Relaxed structures from a DFT study of interstitial Mg at the 90° Shockley partial in Si (Fd-3m)

They can include metastable forms and reference structures, such as a clean host or a free molecule. Learned potentials proposed many of the starting structures, and made any amorphous part.

The defect in the dipole's cell (MgSi576), relaxed in r2SCAN:
577
Lattice="18.8602 -18.9094 0.0129 21.0645 18.9094 -0.0214 0 0 15.3992" pbc="T T T"
Si 19.645 -16.15 0.016
Si 21.832 -15.348 0.018
Si 15.074 -12.999 0.01
Si 21.741 -12.991 0.012
Si 17.295 -12.204 0.014
Si 23.926 -12.161 0.012
Si 10.549 -9.866 0.014
Si 17.264 -9.839 0.01
Si 23.902 -9.82 0.008
Si 19.489 -9.055 0.01
Si 19.519 -6.694 0.011
Si 26.134 -6.698 0.005
Si 8.261 -5.884 0.006
Si 15.071 -5.898 0.003
Si 21.748 -5.907 0.009
Si 28.348 -5.934 0.03
Si 15.167 -3.532 0.002
Si 21.849 -3.548 0.009
Si 3.683 -2.757 0.018
Si 17.441 -2.758 0.003
Si 24.087 -2.767 0.004
Si 17.736 -0.408 0.011
Si 1.096 0.398 0.033
Si 20.257 2.747 0.004
Si 34.009 2.709 0.026
Si 7.342 2.79 0
Si 13.743 2.894 0.015
Si 29.344 3.396 0.034
Si 22.507 3.543 0.004
Si 36.225 3.544 -0.001
Si 15.952 3.606 0.005
Si 29.375 5.815 0
Si 16.015 5.941 0.009
Si 22.617 5.902 0
Si 31.619 6.641 -0.003
Si 18.225 6.711 0.001
Si 24.862 6.676 0.001
Si 24.894 9.044 -0.001
Si 11.645 9.065 -0.008
Si 18.249 9.057 0.005
Si 13.849 9.831 0.025
Si 20.457 9.848 -0.002
Si 27.129 9.828 0.008
Si 20.425 12.203 -0.003
Si 27.104 12.204 -0.003
Si 16.02 12.944 -0.01
Si 22.633 12.994 -0.007
Si 22.541 15.353 -0.008
Si 18.102 16.138 -0.014
Si 28.407 -3.588 0.058
Si 3.358 -0.398 0.082
Si 7.632 0.428 0.069
Si 13.825 12.165 0.061
Si 30.615 -2.846 0.211
Si 13.345 0.613 0.261
Si 31.187 -0.648 0.882
Si 11.134 0.617 1.254
Si 33.388 -0.609 1.728
Si 11.72 -3.426 1.803
Si 10.579 2.868 1.759
Si 16.324 -16.148 1.937
Si 18.526 -15.348 1.941
Si 18.425 -12.991 1.936
Si 25.027 -12.96 1.922
Si 13.899 -12.261 1.935
Si 20.632 -12.2 1.935
Si 13.894 -9.867 1.927
Si 20.599 -9.844 1.932
Si 27.19 -9.82 1.909
Si 16.134 -9.066 1.937
Si 29.408 -9.096 1.93
Si 9.433 -9.043 1.939
Si 22.807 -9.045 1.935
Si 29.41 -6.777 1.942
Si 16.166 -6.689 1.939
Si 22.835 -6.696 1.933
Si 9.436 -6.638 1.926
Si 18.413 -5.91 1.936
Si 25.05 -5.916 1.929
Si 11.688 -5.826 1.866
Si 25.137 -3.565 1.935
Si 4.836 -3.535 1.946
Si 18.515 -3.547 1.939
Si 33.761 -2.91 1.946
Si 20.766 -2.755 1.93
Si 14.056 -2.703 1.906
Si 21.036 -0.403 1.912
Si 27.632 -0.446 1.91
Si 23.307 0.389 1.872
Si 37.703 0.399 1.902
Si 23.616 2.737 1.916
Si 4.079 2.76 1.932
Si 16.964 2.755 1.934
Si 32.729 3.376 1.94
Si 19.189 3.547 1.93
Si 25.912 3.483 1.92
Si 6.23 3.608 1.904
Si 12.712 3.73 1.92
Si 32.722 5.793 1.922
Si 19.296 5.902 1.926
Si 25.991 5.862 1.912
Si 12.736 6.038 1.93
Si 28.257 6.615 1.944
Si 14.95 6.74 1.933
Si 21.52 6.697 1.924
Si 8.344 6.767 1.862
Si 28.271 9.021 1.926
Si 14.954 9.068 1.946
Si 21.556 9.057 1.924
Si 17.153 9.849 1.929
Si 23.781 9.846 1.921
Si 17.118 12.192 1.928
Si 23.757 12.211 1.92
Si 19.309 12.99 1.921
Si 25.981 13.009 1.922
Si 19.21 15.341 1.912
Si 21.397 16.143 1.912
Si 21.079 18.502 1.919
Si 31.608 -6.026 2.041
Si 27.352 -2.797 1.97
Si 7.06 -2.706 1.954
Si 14.526 -0.374 2.005
Si 4.486 0.414 2
Si 16.741 0.401 1.956
Si 30.389 2.599 2.046
Si 31.587 -3.705 2.123
Si 6.797 -0.34 2.106
Si 29.827 0.287 2.46
Si 11.235 -0.343 3.46
Si 34.286 0.338 3.723
Si 9.471 3.683 3.695
Si 26.091 -9.073 3.841
Si 12.777 -9.034 3.843
Si 12.792 -6.634 3.822
Si 10.661 -2.65 3.751
Si 24.287 -0.409 3.826
Si 36.588 -0.418 3.792
Si 1.1 0.402 3.842
Si 26.507 0.365 3.784
Si 33.992 2.702 3.837
Si 13.685 2.782 3.826
Si 22.516 3.541 3.839
Si 36.215 3.531 3.835
Si 22.627 5.903 3.841
Si 9.452 6.007 3.764
Si 24.875 6.682 3.834
Si 18.237 9.039 3.85
Si 24.911 9.058 3.838
Si 20.445 9.839 3.848
Si 27.152 9.856 3.843
Si 20.414 12.195 3.846
Si 27.149 12.25 3.839
Si 22.621 12.986 3.842
Si 22.52 15.342 3.837
Si 18.115 16.142 3.843
Si 19.649 -16.148 3.866
Si 21.835 -15.344 3.868
Si 15.068 -13.013 3.856
Si 21.736 -12.994 3.861
Si 17.291 -12.216 3.859
Si 23.928 -12.196 3.857
Si 10.549 -9.873 3.859
Si 17.264 -9.851 3.857
Si 23.891 -9.854 3.856
Si 19.488 -9.063 3.857
Si 19.52 -6.704 3.856
Si 26.094 -6.746 3.854
Si 28.309 -6.043 3.86
Si 15.054 -5.873 3.861
Si 21.744 -5.909 3.856
Si 8.324 -5.805 3.86
Si 28.328 -3.735 3.878
Si 21.843 -3.553 3.852
Si 34.828 -3.622 3.892
Si 15.125 -3.495 3.867
Si 8.313 -3.39 3.851
Si 3.656 -2.765 3.859
Si 24.069 -2.764 3.852
Si 17.417 -2.745 3.864
Si 3.335 -0.405 3.865
Si 17.711 -0.395 3.917
Si 13.431 0.425 3.899
Si 19.977 0.397 3.865
Si 20.265 2.748 3.85
Si 26.987 2.693 3.88
Si 7.298 2.892 3.855
Si 15.901 3.553 3.855
Si 29.358 5.817 3.905
Si 15.993 5.905 3.857
Si 31.609 6.632 3.851
Si 18.207 6.689 3.85
Si 11.644 6.771 3.853
Si 11.642 9.09 3.862
Si 13.863 9.805 3.886
Si 13.852 12.123 3.925
Si 16.027 12.947 3.871
Si 30.457 -2.864 4.048
Si 29.323 3.42 3.974
Si 7.711 0.603 4.12
Si 29.858 -0.632 4.646
Si 9.912 0.608 5.122
Si 27.642 -0.627 5.56
Si 10.448 2.851 5.627
Si 11.711 -3.436 5.736
Si 33.419 -0.437 5.736
Si 37.708 0.393 5.712
Si 8.359 6.746 5.714
Si 21.113 18.509 5.746
Si 16.304 -16.158 5.786
Si 18.512 -15.359 5.79
Si 18.415 -13.001 5.788
Si 25.025 -12.946 5.795
Si 13.943 -12.209 5.781
Si 20.623 -12.211 5.787
Si 20.587 -9.857 5.785
Si 13.916 -9.834 5.767
Si 27.196 -9.831 5.761
Si 16.151 -9.051 5.779
Si 22.794 -9.066 5.78
Si 29.402 -9.069 5.796
Si 9.43 -9.048 5.784
Si 16.179 -6.684 5.776
Si 22.812 -6.721 5.782
Si 29.4 -6.747 5.806
Si 9.435 -6.647 5.781
Si 25.021 -5.954 5.778
Si 18.423 -5.909 5.779
Si 11.682 -5.833 5.76
Si 4.821 -3.55 5.773
Si 18.526 -3.55 5.777
Si 25.073 -3.621 5.783
Si 27.278 -2.912 5.779
Si 20.773 -2.754 5.777
Si 33.705 -2.8 5.79
Si 7.03 -2.709 5.766
Si 14.018 -2.696 5.816
Si 21.039 -0.403 5.78
Si 4.326 0.407 5.813
Si 16.585 0.407 5.845
Si 23.266 0.406 5.756
Si 16.951 2.749 5.783
Si 4.084 2.771 5.779
Si 23.588 2.753 5.773
Si 19.185 3.539 5.773
Si 25.861 3.53 5.771
Si 32.862 3.507 5.79
Si 6.239 3.629 5.798
Si 12.66 3.583 5.754
Si 12.705 5.928 5.763
Si 19.294 5.898 5.774
Si 25.969 5.896 5.77
Si 32.786 5.879 5.772
Si 14.919 6.688 5.787
Si 21.522 6.688 5.767
Si 28.226 6.668 5.793
Si 14.943 9.025 5.805
Si 21.555 9.048 5.768
Si 28.258 9.053 5.777
Si 17.148 9.813 5.78
Si 23.781 9.834 5.764
Si 17.127 12.154 5.78
Si 23.752 12.199 5.762
Si 19.311 12.985 5.773
Si 25.972 12.996 5.76
Si 19.222 15.342 5.769
Si 21.409 16.145 5.767
Si 31.606 -6.009 5.85
Si 31.58 -3.687 5.906
Si 6.533 -0.374 5.876
Si 14.264 -0.335 5.946
Si 30.636 2.682 5.886
Si 31.241 0.377 6.2
Si 9.816 -0.373 7.307
Si 26.675 0.344 7.515
Si 10.41 -2.681 7.593
Si 24.388 -0.409 7.627
Si 34.511 0.363 7.63
Si 9.466 3.675 7.587
Si 9.443 5.997 7.641
Si 19.649 -16.15 7.715
Si 21.835 -15.348 7.716
Si 15.074 -13.001 7.712
Si 21.742 -12.992 7.711
Si 17.295 -12.205 7.714
Si 23.926 -12.162 7.711
Si 10.55 -9.866 7.711
Si 17.263 -9.84 7.71
Si 23.901 -9.821 7.708
Si 12.786 -9.054 7.694
Si 19.487 -9.056 7.71
Si 26.108 -9.041 7.686
Si 12.815 -6.668 7.672
Si 19.516 -6.695 7.71
Si 26.128 -6.701 7.701
Si 8.261 -5.881 7.704
Si 15.071 -5.898 7.703
Si 21.742 -5.906 7.707
Si 28.342 -5.935 7.725
Si 28.386 -3.591 7.732
Si 34.811 -3.631 7.691
Si 8.187 -3.509 7.694
Si 15.168 -3.531 7.703
Si 21.84 -3.548 7.708
Si 3.686 -2.759 7.715
Si 17.441 -2.758 7.704
Si 24.069 -2.757 7.699
Si 17.735 -0.408 7.713
Si 36.727 -0.414 7.667
Si 1.108 0.399 7.721
Si 19.972 0.397 7.695
Si 20.253 2.747 7.703
Si 27.007 2.697 7.653
Si 34.02 2.702 7.717
Si 7.341 2.79 7.699
Si 13.744 2.894 7.716
Si 29.321 3.437 7.73
Si 22.501 3.545 7.699
Si 36.231 3.543 7.704
Si 15.954 3.603 7.708
Si 29.357 5.834 7.701
Si 16.017 5.938 7.712
Si 22.614 5.903 7.698
Si 31.609 6.641 7.695
Si 11.647 6.739 7.684
Si 18.228 6.708 7.703
Si 24.857 6.682 7.695
Si 24.891 9.049 7.695
Si 11.646 9.061 7.693
Si 18.251 9.054 7.707
Si 13.853 9.818 7.727
Si 20.459 9.845 7.696
Si 27.123 9.842 7.697
Si 20.428 12.2 7.694
Si 27.102 12.213 7.691
Si 16.024 12.942 7.694
Si 22.636 12.992 7.691
Si 22.544 15.351 7.69
Si 18.11 16.131 7.691
Si 3.366 -0.398 7.774
Si 7.632 0.427 7.768
Si 13.833 12.149 7.76
Si 30.601 -2.853 7.861
Si 13.348 0.612 7.962
Si 31.146 -0.607 8.362
Si 11.135 0.616 8.954
Si 33.343 -0.588 9.416
Si 11.721 -3.423 9.503
Si 27.523 -0.441 9.516
Si 10.579 2.868 9.459
Si 16.335 -16.149 9.64
Si 18.532 -15.347 9.64
Si 18.428 -12.991 9.635
Si 25.026 -12.96 9.622
Si 13.9 -12.258 9.635
Si 20.633 -12.199 9.634
Si 13.895 -9.865 9.626
Si 20.599 -9.844 9.631
Si 27.189 -9.821 9.607
Si 16.135 -9.064 9.637
Si 29.406 -9.096 9.629
Si 9.433 -9.035 9.634
Si 22.806 -9.046 9.633
Si 29.403 -6.776 9.636
Si 16.167 -6.688 9.639
Si 22.831 -6.697 9.631
Si 9.437 -6.633 9.624
Si 18.414 -5.909 9.637
Si 25.044 -5.916 9.624
Si 11.689 -5.821 9.565
Si 25.127 -3.567 9.623
Si 4.837 -3.535 9.646
Si 18.516 -3.545 9.641
Si 33.755 -2.886 9.636
Si 20.766 -2.754 9.633
Si 27.337 -2.795 9.647
Si 14.057 -2.701 9.607
Si 21.036 -0.401 9.618
Si 23.302 0.393 9.57
Si 37.75 0.404 9.595
Si 23.609 2.742 9.612
Si 4.079 2.76 9.632
Si 16.966 2.754 9.637
Si 32.73 3.372 9.63
Si 19.192 3.546 9.632
Si 25.897 3.5 9.597
Si 6.229 3.607 9.604
Si 12.713 3.73 9.621
Si 32.726 5.791 9.612
Si 19.298 5.9 9.629
Si 25.983 5.878 9.609
Si 12.736 6.037 9.632
Si 14.951 6.74 9.637
Si 21.521 6.697 9.625
Si 28.237 6.666 9.621
Si 8.344 6.767 9.562
Si 21.557 9.056 9.625
Si 28.261 9.054 9.617
Si 17.155 9.847 9.63
Si 23.782 9.846 9.621
Si 17.121 12.19 9.63
Si 23.758 12.21 9.621
Si 19.316 12.982 9.619
Si 25.981 13.009 9.622
Si 19.221 15.33 9.612
Si 21.404 16.141 9.611
Si 21.11 18.502 9.611
Si 31.6 -6.022 9.721
Si 7.06 -2.706 9.653
Si 14.529 -0.373 9.708
Si 4.486 0.414 9.699
Si 16.746 0.4 9.661
Si 30.376 2.643 9.706
Si 14.955 9.068 9.651
Si 31.589 -3.701 9.778
Si 6.798 -0.339 9.805
Si 29.686 0.352 9.871
Si 11.234 -0.342 11.161
Si 34.354 0.312 11.407
Si 9.47 3.684 11.395
Si 26.092 -9.07 11.539
Si 12.781 -9.027 11.541
Si 26.094 -6.742 11.549
Si 12.794 -6.629 11.52
Si 24.082 -2.758 11.549
Si 10.66 -2.649 11.451
Si 24.301 -0.402 11.525
Si 36.646 -0.431 11.467
Si 1.109 0.403 11.545
Si 26.52 0.388 11.454
Si 33.971 2.666 11.529
Si 13.685 2.782 11.527
Si 22.52 3.541 11.542
Si 36.204 3.52 11.528
Si 22.628 5.904 11.545
Si 9.452 6.009 11.464
Si 31.616 6.645 11.54
Si 24.874 6.684 11.537
Si 24.911 9.061 11.541
Si 27.151 9.86 11.548
Si 20.416 12.193 11.548
Si 27.148 12.253 11.543
Si 22.623 12.985 11.544
Si 22.523 15.341 11.539
Si 18.129 16.133 11.538
Si 19.651 -16.147 11.567
Si 21.835 -15.343 11.568
Si 15.071 -13.02 11.551
Si 21.737 -12.993 11.561
Si 17.292 -12.216 11.557
Si 23.929 -12.195 11.556
Si 10.552 -9.864 11.554
Si 17.266 -9.85 11.556
Si 23.892 -9.852 11.555
Si 19.491 -9.061 11.556
Si 19.523 -6.701 11.556
Si 28.307 -6.036 11.554
Si 15.056 -5.869 11.561
Si 21.748 -5.905 11.556
Si 8.324 -5.804 11.56
Si 28.33 -3.726 11.556
Si 34.827 -3.607 11.583
Si 15.127 -3.493 11.568
Si 21.852 -3.549 11.553
Si 8.312 -3.389 11.552
Si 3.658 -2.766 11.562
Si 17.419 -2.744 11.567
Si 3.34 -0.406 11.568
Si 17.718 -0.395 11.623
Si 13.43 0.425 11.6
Si 19.988 0.396 11.575
Si 20.269 2.747 11.554
Si 26.975 2.723 11.557
Si 7.297 2.893 11.555
Si 29.282 3.517 11.589
Si 15.901 3.554 11.557
Si 15.993 5.905 11.56
Si 29.343 5.885 11.566
Si 18.208 6.688 11.552
Si 11.644 6.775 11.552
Si 18.239 9.039 11.551
Si 11.641 9.095 11.561
Si 13.858 9.823 11.583
Si 20.447 9.837 11.55
Si 13.844 12.148 11.62
Si 16.025 12.96 11.564
Si 30.476 -2.89 11.706
Si 7.708 0.603 11.821
Si 29.918 -0.622 12
Si 31.635 0.82 12.522
Si 9.909 0.608 12.823
Si 27.683 -0.633 13.207
Si 10.447 2.852 13.327
Si 11.71 -3.436 13.437
Si 33.431 -0.429 13.419
Si 37.719 0.394 13.406
Si 30.652 2.811 13.408
Si 8.359 6.75 13.414
Si 21.118 18.511 13.45
Si 16.302 -16.158 13.478
Si 18.509 -15.359 13.49
Si 18.416 -13 13.486
Si 25.026 -12.944 13.495
Si 13.959 -12.193 13.474
Si 20.624 -12.209 13.486
Si 20.59 -9.853 13.484
Si 13.924 -9.822 13.464
Si 27.197 -9.826 13.46
Si 22.799 -9.06 13.479
Si 29.402 -9.06 13.495
Si 9.432 -9.049 13.484
Si 16.158 -9.043 13.478
Si 16.184 -6.678 13.475
Si 22.821 -6.713 13.482
Si 29.4 -6.736 13.503
Si 9.435 -6.647 13.482
Si 31.599 -5.977 13.55
Si 18.428 -5.905 13.48
Si 25.034 -5.944 13.478
Si 11.682 -5.833 13.46
Si 4.821 -3.551 13.477
Si 25.099 -3.607 13.48
Si 18.532 -3.548 13.478
Si 27.321 -2.915 13.488
Si 20.782 -2.753 13.479
Si 33.701 -2.789 13.48
Si 7.029 -2.709 13.468
Si 14.017 -2.696 13.516
Si 21.062 -0.404 13.49
Si 4.323 0.408 13.52
Si 16.584 0.407 13.545
Si 23.302 0.402 13.469
Si 16.953 2.749 13.484
Si 4.082 2.772 13.481
Si 23.596 2.752 13.478
Si 19.187 3.539 13.475
Si 25.869 3.527 13.471
Si 6.238 3.63 13.499
Si 12.659 3.585 13.453
Si 32.903 3.551 13.482
Si 12.704 5.93 13.462
Si 19.295 5.898 13.475
Si 25.972 5.894 13.473
Si 32.804 5.913 13.469
Si 14.916 6.697 13.484
Si 21.523 6.688 13.47
Si 28.229 6.663 13.493
Si 14.938 9.036 13.501
Si 21.556 9.048 13.472
Si 28.26 9.05 13.483
Si 17.145 9.818 13.477
Si 23.782 9.834 13.468
Si 17.123 12.159 13.475
Si 23.752 12.199 13.466
Si 19.31 12.984 13.473
Si 25.973 12.994 13.466
Si 19.224 15.339 13.47
Si 21.409 16.147 13.467
Si 31.568 -3.647 13.62
Si 6.53 -0.374 13.58
Si 14.262 -0.335 13.646
Mg 29.803 0.545 14.549
Si 9.815 -0.374 15.007
Si 10.409 -2.682 15.294
Si 24.426 -0.425 15.346
Si 36.707 -0.407 15.347
Si 26.752 0.325 15.267
Si 34.487 0.378 15.326
Si 9.466 3.676 15.286
Si 9.443 5.999 15.34
Si 12.788 -9.056 15.393
Si 26.11 -9.038 15.387
Si 12.815 -6.67 15.372
Si 34.806 -3.63 15.384
Si 8.186 -3.511 15.395
Si 19.974 0.397 15.392
Si 27.015 2.69 15.362
Si 11.647 6.742 15.382
